Relaxed structures from a DFT study of Ga on Al's site at the threading screw (c-type) dislocation in AlN (P63mc)

They can include metastable forms and reference structures, such as a clean host or a free molecule. Learned potentials proposed many of the starting structures, and made any amorphous part.

The host after the guest has left (336 Al and 336 N atoms), relaxed in r2SCAN:
672
Lattice="17.0646 -18.8737 2.4891 20.2065 18.8737 -2.4891 0 0 9.9566" pbc="T T T"
N 17.371 11.682 -1.363
N 26.641 11.679 -1.409
N 15.831 14.358 -1.411
N 20.452 11.698 -1.221
N 23.548 11.695 -1.237
N 18.895 14.416 -1.149
N 21.997 14.408 -1.074
Al 14.234 9.884 -1.037
Al 26.671 9.876 -0.854
Al 15.792 12.566 -0.881
Al 15.802 7.22 -0.824
Al 17.348 9.892 -0.782
N 20.433 17.119 -0.846
Al 25.12 7.186 -0.708
Al 20.449 9.894 -0.657
Al 23.559 9.89 -0.68
Al 18.89 12.597 -0.657
Al 25.114 12.579 -0.676
Al 18.9 7.194 -0.638
Al 22.008 7.193 -0.596
Al 22.001 12.59 -0.589
Al 17.32 15.296 -0.595
Al 17.35 4.503 -0.541
Al 23.576 4.494 -0.458
Al 20.456 4.498 -0.434
Al 20.44 15.288 -0.433
Al 28.423 1.647 -0.158
Al 18.911 1.808 -0.202
Al 22.027 1.805 -0.171
Al 25.176 1.795 -0.222
N 31.157 1.874 -0.161
N 4.91 4.511 -0.119
Al 17.326 -0.881 0.118
Al 20.452 -0.882 0.119
Al 1.788 0.889 0.057
Al 4.888 0.886 0.073
Al 35.939 0.887 0.083
N 7.977 4.615 0.09
Al 14.13 -0.926 0.214
Al 23.577 -0.876 0.183
Al 7.932 0.929 0.243
Al 32.724 0.98 0.171
N 9.329 2.073 0.167
N 32.797 4.501 0.19
Al 26.717 -0.913 0.379
N 9.595 7.205 0.4
Al 15.774 -3.581 0.509
Al 6.448 3.597 0.471
N 11.153 9.884 0.54
N 11.068 -4.503 0.608
N 29.792 -4.536 0.646
Al 25.104 -3.581 0.574
N 11.156 4.5 0.588
Al 11.059 1.496 0.672
N 29.683 4.479 0.741
Al 12.67 -3.532 0.833
Al 7.975 6.348 0.804
N 12.708 7.198 0.757
Al 26.626 -6.314 0.9
N 31.405 -1.884 0.939
Al 31.294 3.487 0.893
Al 9.443 3.769 0.877
N 28.184 7.191 0.919
N 14.26 9.885 0.864
Al 28.162 -3.682 0.961
Al 29.712 -1.16 0.964
N 12.871 1.956 1.046
N 26.632 9.878 1.045
N 15.817 12.582 1.018
N 7.974 -4.488 1.058
N 14.281 4.549 1.103
N 15.817 7.204 1.077
N 17.363 9.893 1.118
Al 11.13 -6.289 1.188
N 9.555 -1.741 1.22
N 26.589 4.526 1.209
Al 11.115 6.3 1.165
N 25.07 7.202 1.187
N 20.448 9.898 1.245
N 23.537 9.902 1.22
N 18.904 12.61 1.244
N 25.089 12.598 1.227
Al 9.572 -8.998 1.335
Al 29.745 -6.314 1.253
N 4.894 -4.475 1.338
Al 29.777 6.271 1.307
N 18.901 7.181 1.262
N 21.991 7.188 1.305
Al 12.672 8.991 1.31
N 21.995 12.608 1.312
N 17.356 15.321 1.304
N 17.347 4.47 1.359
N 23.534 4.481 1.443
Al 14.233 11.675 1.44
Al 9.562 -3.623 1.514
Al 31.306 -3.636 1.493
N 6.421 -1.774 1.52
N 34.377 -1.724 1.521
N 20.442 4.473 1.468
Al 28.222 8.982 1.491
N 20.449 15.312 1.466
Al 8.014 -6.303 1.559
N 3.338 -1.765 1.646
N 15.771 1.745 1.595
Al 12.703 3.677 1.562
Al 14.236 6.34 1.576
Al 15.79 9 1.611
N 18.882 1.767 1.699
N 21.978 1.77 1.731
N 25.021 1.775 1.672
N 27.971 1.872 1.653
Al 28.149 3.699 1.747
Al 26.645 6.327 1.693
Al 25.098 8.995 1.742
Al 17.344 11.683 1.717
Al 26.65 11.654 1.674
Al 15.791 14.362 1.663
Al 17.335 6.294 1.821
Al 18.893 8.989 1.797
Al 21.997 8.995 1.845
Al 23.549 11.69 1.841
Al 6.462 -3.609 1.91
Al 15.773 3.604 1.927
Al 20.443 6.295 1.935
Al 23.548 6.302 1.902
Al 20.442 11.692 1.855
Al 18.883 14.391 1.926
N 17.315 -0.932 2.014
N 20.446 -0.924 2.02
N 1.787 0.932 1.958
N 4.892 0.933 1.979
N 35.932 0.946 1.978
Al 25.097 3.619 2.043
Al 21.994 14.386 2.003
Al 3.348 -3.596 2.056
N 14.104 -0.978 2.134
N 23.574 -0.924 2.088
Al 32.808 -0.855 2.12
N 7.937 0.941 2.107
N 32.712 1.051 2.085
Al 18.884 3.6 2.1
Al 21.991 3.604 2.136
Al 7.877 -0.886 2.217
Al 10.672 -0.727 2.199
Al 14.138 0.944 2.199
Al 20.434 17.077 2.232
N 18.862 -14.371 2.313
N 18.881 -3.609 2.283
N 22.001 -3.607 2.312
Al 1.784 -0.903 2.341
Al 4.883 -0.908 2.319
N 26.713 -0.942 2.263
Al 35.938 -0.896 2.31
Al 29.205 0.637 2.294
N 15.736 -14.367 2.397
N 15.758 -3.619 2.405
Al 17.318 0.909 2.358
Al 20.429 0.911 2.409
Al 23.51 0.919 2.437
Al 26.482 0.922 2.405
N 10.964 0.99 2.428
N 6.468 3.623 2.377
N 17.31 -11.684 2.506
N 20.424 -11.674 2.48
N 18.874 -8.985 2.524
N 17.321 -6.298 2.504
N 20.435 -6.289 2.457
N 25.117 -3.61 2.475
N 23.522 -11.641 2.602
N 15.762 -9.003 2.636
N 21.983 -8.97 2.56
N 23.552 -6.291 2.558
N 14.188 -11.681 2.687
N 25.101 -8.989 2.739
N 14.209 -6.34 2.701
N 12.641 -3.683 2.739
Al 15.75 -1.769 2.745
Al 18.882 -1.78 2.692
Al 22.001 -1.779 2.725
Al 3.343 1.786 2.652
Al 34.375 1.795 2.717
N 9.549 3.695 2.737
N 8.021 6.327 2.704
Al 17.307 -15.29 2.846
Al 20.414 -15.292 2.837
N 26.655 -6.319 2.799
Al 6.426 1.787 2.763
N 31.265 3.66 2.816
N 12.638 -8.994 2.893
Al 20.437 -4.473 2.938
N 28.197 -3.673 2.86
Al 25.121 -1.778 2.859
N 29.787 -1.121 2.883
Al 14.196 -15.285 3.001
Al 18.872 -12.594 3.022
N 11.066 -11.682 3.009
Al 17.333 -4.479 2.984
Al 23.541 -4.474 3.035
Al 9.487 1.848 3.04
Al 4.902 4.488 2.956
Al 15.767 -12.594 3.122
Al 21.967 -12.583 3.073
Al 17.331 -9.897 3.144
Al 20.427 -9.883 3.11
Al 18.884 -7.182 3.082
Al 21.98 -7.171 3.113
N 11.084 -6.302 3.089
N 11.156 6.276 3.067
Al 23.515 -9.867 3.226
N 9.532 -8.99 3.233
Al 15.79 -7.207 3.202
N 29.777 -6.309 3.151
Al 14.245 -4.54 3.188
Al 7.973 4.522 3.221
Al 32.876 4.523 3.235
N 29.735 6.312 3.207
N 12.706 8.969 3.211
Al 14.224 -9.896 3.327
Al 25.075 -7.193 3.289
Al 26.611 -4.522 3.301
Al 12.73 -1.959 3.324
Al 28.218 -1.877 3.299
N 14.265 11.663 3.341
Al 12.658 -12.597 3.374
N 9.423 -3.725 3.384
N 31.35 -3.611 3.386
Al 31.298 1.931 3.373
N 28.189 8.992 3.392
Al 26.631 -9.88 3.474
Al 12.678 -7.204 3.485
N 7.955 -6.33 3.459
N 12.671 3.521 3.461
N 14.25 6.27 3.471
Al 9.562 7.191 3.471
N 15.81 8.972 3.51
Al 11.119 -9.901 3.634
Al 28.185 -7.197 3.582
N 28.077 3.79 3.608
N 26.599 6.349 3.595
N 25.075 9.004 3.643
Al 11.119 9.881 3.62
N 17.371 11.669 3.616
N 26.631 11.673 3.575
N 15.848 14.338 3.561
Al 11.101 -4.513 3.673
Al 29.747 -4.523 3.713
Al 11.072 4.494 3.685
N 17.35 6.267 3.72
N 18.906 8.974 3.698
N 21.994 8.988 3.747
N 23.543 11.705 3.743
Al 9.566 -7.209 3.847
N 6.425 -3.575 3.82
N 10.965 -1.378 3.8
N 15.79 3.561 3.818
Al 29.756 4.541 3.813
N 20.445 6.274 3.835
N 23.533 6.286 3.805
Al 12.661 7.187 3.847
N 20.452 11.695 3.757
N 18.906 14.402 3.828
N 29.575 1.321 3.892
Al 14.226 9.876 3.943
N 22.001 14.41 3.905
N 3.336 -3.568 3.957
Al 31.243 -1.832 4.037
N 32.849 -0.82 4.015
N 18.89 3.573 3.999
N 21.986 3.576 4.037
N 25.078 3.591 3.954
Al 28.218 7.207 3.99
N 7.902 -0.869 4.065
N 14.131 0.866 4.115
Al 26.66 9.88 4.128
Al 15.795 12.552 4.097
N 20.451 17.113 4.134
Al 7.963 -4.594 4.173
Al 9.285 -2.055 4.205
N 1.789 -0.872 4.241
N 4.876 -0.874 4.219
N 35.957 -0.864 4.205
Al 14.199 4.486 4.157
Al 15.777 7.188 4.154
Al 17.341 9.879 4.197
N 17.316 0.876 4.251
N 20.433 0.882 4.309
N 23.523 0.888 4.338
N 26.539 0.884 4.262
Al 12.468 1.767 4.273
Al 27.958 2.073 4.341
Al 26.606 4.62 4.336
Al 18.885 7.189 4.339
Al 25.086 7.23 4.276
Al 20.442 9.893 4.322
Al 23.547 9.905 4.301
Al 18.892 12.587 4.323
Al 25.112 12.586 4.304
Al 4.894 -4.499 4.416
Al 17.316 4.493 4.435
Al 21.991 7.2 4.384
Al 21.998 12.594 4.391
Al 17.337 15.275 4.386
Al 20.434 4.5 4.544
Al 23.539 4.512 4.517
Al 20.445 15.285 4.547
N 15.815 -1.824 4.642
N 18.906 -1.808 4.592
N 22.022 -1.805 4.626
Al 34.362 -1.79 4.579
N 3.379 1.815 4.553
Al 15.712 1.802 4.615
N 34.46 1.855 4.604
N 17.306 -15.251 4.745
N 20.421 -15.257 4.738
Al 3.337 -1.803 4.73
Al 6.425 -1.807 4.654
N 6.515 1.811 4.665
N 20.453 -4.492 4.84
N 25.163 -1.8 4.759
Al 18.866 1.808 4.77
Al 21.976 1.816 4.82
Al 25.059 1.837 4.808
N 14.187 -15.231 4.893
N 18.876 -12.572 4.922
N 17.34 -4.505 4.884
N 23.574 -4.489 4.939
N 9.696 1.857 4.897
N 4.938 4.504 4.859
N 15.759 -12.566 5.021
N 21.985 -12.566 4.975
N 17.331 -9.891 5.044
N 20.438 -9.877 5.011
N 18.89 -7.189 4.983
N 22.002 -7.179 5.015
Al 1.816 0.891 5.035
Al 35.997 0.897 5.043
Al 17.3 -17.083 5.139
N 23.544 -9.87 5.126
N 15.791 -7.227 5.101
N 14.271 -4.613 5.084
Al 17.356 -0.882 5.086
Al 20.454 -0.881 5.097
Al 4.93 0.884 5.063
N 8.057 4.517 5.113
N 32.895 4.603 5.13
N 14.208 -9.879 5.226
N 25.11 -7.198 5.189
N 26.667 -4.521 5.197
N 12.916 -2.074 5.157
N 28.299 -1.829 5.216
Al 14.311 -0.929 5.239
Al 23.564 -0.874 5.155
Al 8.125 0.924 5.172
Al 32.986 0.944 5.204
N 31.53 2.042 5.229
N 12.642 -12.544 5.266
Al 26.67 -0.828 5.336
Al 18.868 -14.391 5.39
N 26.663 -9.89 5.374
N 12.65 -7.204 5.388
Al 18.896 -3.576 5.363
Al 21.999 -3.572 5.392
N 9.61 7.197 5.369
Al 15.764 -14.388 5.476
N 11.09 -9.885 5.535
N 28.221 -7.21 5.482
Al 20.439 -6.272 5.535
Al 15.797 -3.596 5.471
Al 6.475 3.582 5.466
N 11.155 9.887 5.519
Al 17.329 -11.694 5.584
Al 20.425 -11.684 5.557
Al 18.884 -8.983 5.601
Al 21.979 -8.971 5.64
Al 17.343 -6.286 5.579
Al 23.541 -6.272 5.637
N 11.089 -4.5 5.573
N 29.787 -4.537 5.61
Al 25.1 -3.565 5.563
N 11.179 4.499 5.579
Al 23.512 -11.668 5.69
Al 15.794 -9.005 5.715
N 9.536 -7.199 5.749
Al 11.184 -1.502 5.654
Al 29.869 1.328 5.716
N 29.743 4.524 5.696
N 12.705 7.19 5.744
Al 14.226 -11.68 5.76
Al 25.081 -8.985 5.819
Al 14.269 -6.349 5.793
Al 9.578 3.527 5.801
Al 8.017 6.295 5.776
N 14.257 9.887 5.841
Al 26.633 -6.299 5.88
Al 12.801 -3.771 5.869
Al 28.175 -3.634 5.91
N 31.397 -1.927 5.945
Al 31.428 3.749 5.917
N 28.191 7.203 5.893
Al 12.678 -8.995 5.971
N 9.372 -1.958 6.019
N 14.27 4.484 6.039
N 15.81 7.188 6.05
N 26.644 9.899 6.028
N 15.817 12.583 5.996
Al 11.124 -11.676 6.094
N 7.962 -4.549 6.078
N 17.36 9.889 6.096
Al 11.129 -6.301 6.153
Al 29.736 -6.312 6.232
N 12.686 1.736 6.208
N 28.159 1.886 6.209
N 26.64 4.522 6.236
Al 11.114 6.283 6.156
N 18.903 7.181 6.24
N 25.088 7.201 6.178
N 20.45 9.897 6.224
N 23.543 9.904 6.202
N 18.905 12.608 6.224
N 25.1 12.609 6.203
Al 9.574 -8.991 6.311
N 4.894 -4.466 6.317
Al 29.781 -1.246 6.254
N 17.349 4.475 6.338
Al 29.782 6.295 6.292
N 21.997 7.187 6.285
Al 12.674 8.987 6.289
N 22 12.609 6.292
N 17.357 15.318 6.288
N 20.452 4.473 6.446
N 23.554 4.475 6.419
Al 14.23 11.68 6.416
N 20.453 15.311 6.446
Al 9.54 -3.679 6.54
Al 31.321 -3.689 6.458
N 34.418 -1.767 6.479
N 15.824 1.774 6.519
Al 12.682 3.617 6.495
Al 14.231 6.299 6.53
Al 28.228 8.993 6.47
Al 8.008 -6.339 6.561
N 3.356 -1.761 6.632
N 6.471 -1.744 6.551
Al 15.786 8.992 6.585
N 18.906 1.771 6.672
N 22.017 1.773 6.719
N 25.152 1.769 6.705
Al 28.235 3.638 6.699
Al 26.671 6.328 6.698
Al 25.11 9.002 6.724
Al 17.343 11.681 6.695
Al 26.672 11.686 6.652
Al 15.792 14.359 6.651
Al 17.337 6.296 6.799
Al 18.894 8.989 6.776
Al 22.002 8.995 6.825
Al 20.446 11.693 6.834
Al 23.559 11.696 6.82
Al 6.468 -3.602 6.89
N 1.823 0.932 6.936
N 36.006 0.943 6.945
Al 15.781 3.609 6.905
Al 20.448 6.295 6.914
Al 23.558 6.3 6.882
Al 18.885 14.391 6.906
N 17.334 -17.05 7.035
Al 3.353 -3.592 7.04
N 17.356 -0.93 6.993
N 20.463 -0.921 6.999
N 4.941 0.935 6.958
N 33.021 0.936 7.046
Al 25.126 3.621 7.038
Al 22.002 14.388 6.982
N 14.307 -0.943 7.104
N 23.581 -0.921 7.053
Al 32.883 -0.897 7.1
N 8.148 0.978 7.093
Al 18.894 3.603 7.076
Al 22.008 3.605 7.122
Al 8.103 -0.943 7.161
N 26.71 -0.883 7.224
N 30.253 0.312 7.249
Al 11.583 0.711 7.189
Al 14.372 0.883 7.214
Al 20.439 17.08 7.207
N 18.881 -14.369 7.291
N 18.895 -3.608 7.264
N 22.01 -3.602 7.292
Al 1.8 -0.902 7.321
Al 4.921 -0.905 7.303
Al 35.957 -0.898 7.281
Al 17.361 0.912 7.333
N 15.767 -14.356 7.376
N 20.444 -6.291 7.436
N 15.78 -3.621 7.378
N 11.276 -1.005 7.418
Al 20.46 0.914 7.387
Al 23.586 0.921 7.41
Al 26.801 1.01 7.385
N 6.491 3.621 7.362
N 17.324 -11.678 7.484
N 20.438 -11.677 7.459
N 18.882 -8.986 7.503
N 21.994 -8.977 7.54
N 17.331 -6.3 7.481
N 23.56 -6.286 7.537
N 25.128 -3.585 7.46
N 23.549 -11.669 7.587
N 15.773 -8.992 7.616
Al 3.374 1.786 7.628
N 14.214 -11.648 7.661
N 25.11 -8.986 7.718
N 14.225 -6.326 7.694
N 12.697 -3.698 7.729
Al 18.906 -1.779 7.676
Al 22.016 -1.772 7.705
Al 6.501 1.77 7.699
Al 34.479 1.784 7.742
N 9.608 3.68 7.706
N 8.036 6.338 7.667
Al 17.329 -15.287 7.826
Al 20.433 -15.291 7.816
N 26.667 -6.298 7.775
N 28.23 -3.599 7.79
Al 15.82 -1.786 7.767
Al 25.131 -1.739 7.831
N 31.311 3.602 7.751
N 12.644 -8.981 7.872
Al 20.448 -4.474 7.918
Al 4.915 4.483 7.938
Al 14.232 -15.269 7.974
Al 18.882 -12.592 8.001
N 11.086 -11.662 7.997
Al 17.347 -4.484 7.959
Al 23.553 -4.466 8.014
Al 12.757 -1.853 8.036
Al 31.427 1.708 7.956
Al 15.781 -12.583 8.097
Al 21.981 -12.591 8.056
Al 17.339 -9.893 8.124
Al 20.435 -9.885 8.089
Al 18.891 -7.183 8.061
Al 21.989 -7.174 8.092
N 11.088 -6.278 8.055
N 29.773 -6.288 8.131
N 29.81 -0.902 8.116
N 11.162 6.299 8.057
Al 23.53 -9.88 8.203
N 9.537 -8.971 8.213
Al 15.801 -7.201 8.189
Al 14.273 -4.524 8.215
Al 8.002 4.537 8.151
Al 32.878 4.469 8.25
N 29.735 6.231 8.194
N 12.712 8.983 8.189
Al 14.236 -9.877 8.308
Al 25.086 -7.186 8.265
Al 26.641 -4.49 8.266
Al 28.129 -1.787 8.258
Al 9.52 1.956 8.291
N 14.271 11.667 8.315
Al 12.7 -12.543 8.364
N 31.346 -3.612 8.355
N 9.572 -3.526 8.439
N 12.825 3.722 8.364
N 14.292 6.327 8.431
N 28.195 8.966 8.371
Al 26.635 -9.888 8.451
Al 12.682 -7.192 8.46
N 7.994 -6.272 8.456
Al 9.565 7.197 8.454
N 15.823 8.992 8.484
Al 11.124 -9.884 8.617
Al 28.187 -7.192 8.562
N 28.214 3.424 8.615
Al 11.145 4.51 8.645
N 26.651 6.256 8.589
N 25.094 8.978 8.621
Al 11.122 9.883 8.597
Al 11.171 -4.497 8.671
Al 29.736 -4.497 8.703
N 17.365 6.277 8.702
N 18.912 8.979 8.676
N 22.001 8.983 8.725
Al 9.582 -7.19 8.838
N 6.453 -3.56 8.782
N 11.285 1.373 8.78
N 15.823 3.575 8.814
Al 29.805 4.418 8.795
N 20.458 6.273 8.813
N 23.55 6.269 8.78
Al 12.68 7.203 8.813
N 3.35 -3.567 8.938
N 25.111 3.555 8.928
Al 31.37 -1.862 9.049
N 32.881 -0.847 8.968
N 18.914 3.572 8.975
N 22.012 3.572 9.019
Al 28.236 7.171 8.979
Al 8.04 -4.488 9.132
N 8.108 -0.864 9.077
N 14.351 0.867 9.06
Al 9.762 -1.771 9.241
N 1.8 -0.874 9.22
N 4.925 -0.873 9.196
N 35.958 -0.865 9.181
N 17.377 0.877 9.233
Al 12.963 2.053 9.191
Al 14.282 4.593 9.156
N 26.789 0.845 9.308
N 20.47 0.88 9.285
N 23.592 0.873 9.301
Al 26.713 4.46 9.282
Al 4.921 -4.488 9.392
N 3.344 1.815 9.527
Al 6.524 -1.8 9.572
N 18.89 -1.805 9.577
N 22.025 -1.801 9.608
Al 34.37 -1.779 9.57
N 6.434 1.827 9.595
N 34.361 1.819 9.646
N 17.323 -15.251 9.728
N 20.437 -15.256 9.716
Al 3.364 -1.8 9.7
N 15.744 -1.809 9.669
N 25.165 -1.802 9.74
Al 15.822 1.808 9.656
N 20.446 -4.489 9.819
N 14.212 -15.249 9.876
N 18.878 -12.569 9.901
N 17.318 -4.497 9.863
N 23.57 -4.492 9.915
N 12.562 -1.859 9.894
N 15.762 -12.564 9.997
N 21.99 -12.569 9.955
N 17.323 -9.882 10.024
N 20.436 -9.876 9.99
N 18.881 -7.185 9.962
N 21.997 -7.179 9.992
Al 17.336 -17.085 10.122
N 23.543 -9.871 10.101
N 15.766 -7.2 10.087
N 14.195 -4.518 10.106
N 28.223 -1.998 10.105
N 14.201 -9.884 10.208
N 25.105 -7.205 10.164
N 26.664 -4.552 10.165
N 12.648 -12.581 10.263
Al 18.885 -3.576 10.34
Al 18.878 -14.389 10.369
N 26.665 -9.887 10.352
N 12.635 -7.202 10.359
Al 21.997 -3.572 10.368
Al 15.774 -14.385 10.451
Al 20.427 -11.684 10.535
N 11.085 -9.904 10.516
N 28.224 -7.209 10.462
Al 20.435 -6.271 10.513
Al 17.328 -11.689 10.562
Al 18.881 -8.98 10.58
Al 21.977 -8.971 10.616
Al 17.332 -6.279 10.561
Al 23.538 -6.275 10.613
Al 14.225 -11.69 10.746
Al 23.519 -11.668 10.659
Al 15.781 -8.992 10.695
N 9.539 -7.199 10.736
Al 25.078 -8.988 10.795
Al 14.228 -6.299 10.766
Al 12.671 -8.995 10.95
Al 11.117 -11.708 11.07
N 17.292 -17.059 12.024
